Hexagonal Lu2AsTe from first principles

Lu2AsTe was derived from Sc2AsTe (P63/mmc; itself a constructed crystal) by replacing Sc by Lu.

We optimised the atoms and lattice with plane-wave PBEsol in our DFT code, keeping the symmetry. For comparison we relaxed it with the hybrid HSE06 (our DFT code) and the machine-learned potential MACE-MPA-0.

Computing times, on virtual CPUs of a shared AMD EPYC server
Method | k-points | One run
PBEsol (our DFT code) | 10×10×3 | 35 s on 1 CPU
r2SCAN (our DFT code) | 10×10×3 | 32 s on 1 CPU
MS0 (VASP) | 10×10×3 | not given
HSE12 (our DFT code) | 8×8×3 | 35 s on 8 CPUs
HSE06 (our DFT code) | 8×8×3 | 33 s on 8 CPUs
HSE06 (VASP) | 6×6×2 | not given
MACE-MPA-0 | n/a | under 1 s on 1 CPU
One run is the wall time to compute the 8-atom cell from scratch, at fixed geometry with those k-points, plus any analysis of its bands, orbitals and charges, which differs between methods.

HSE06 tends to make a metal's bands too wide and its moments too large, so a GGA is often nearer to measurement. The density of states is a broadened average over interpolated bands, and can be 20% or more from the value at the Fermi level itself.

The crystal is hexagonal (P63/mmc). Its primitive cell in JSON:
{"lattice_angstrom": [[4.0384, 0.0, 0.0], [-2.0192, 3.4974, 0.0], [0.0, 0.0, 13.7004]], "species": ["Lu", "Lu", "Lu", "Lu", "As", "As", "Te", "Te"], "fractional": [[0.3333, 0.6667, 0.6081], [0.6667, 0.3333, 0.3919], [0.6667, 0.3333, 0.1081], [0.3333, 0.6667, 0.8919], [0.0, 0.0, 0.0], [0.0, 0.0, 0.5], [0.3333, 0.6667, 0.25], [0.6667, 0.3333, 0.75]]}

Property | PBEsol | HSE06 | MACE-MPA-0
Formation energy (eV/atom) | −1.413 | −1.600 | −1.394
Volume per atom (Å³) | 24.19 | 25.24 | 25.31
Bulk modulus (GPa) | 80 | n/a | 61
Density of states at E_F (states/eV per atom) | 0.41 | 0.36 | n/a
Shear modulus (GPa) | 51 | n/a | 34
Debye temperature from elasticity (K) | 265 | n/a | 220

It has no band gap in PBEsol, and the states at the Fermi level are mainly Lu d. It has none in HSE12 or HSE06 either.

At 0 K, PBEsol finds no imaginary vibration at the zone centre.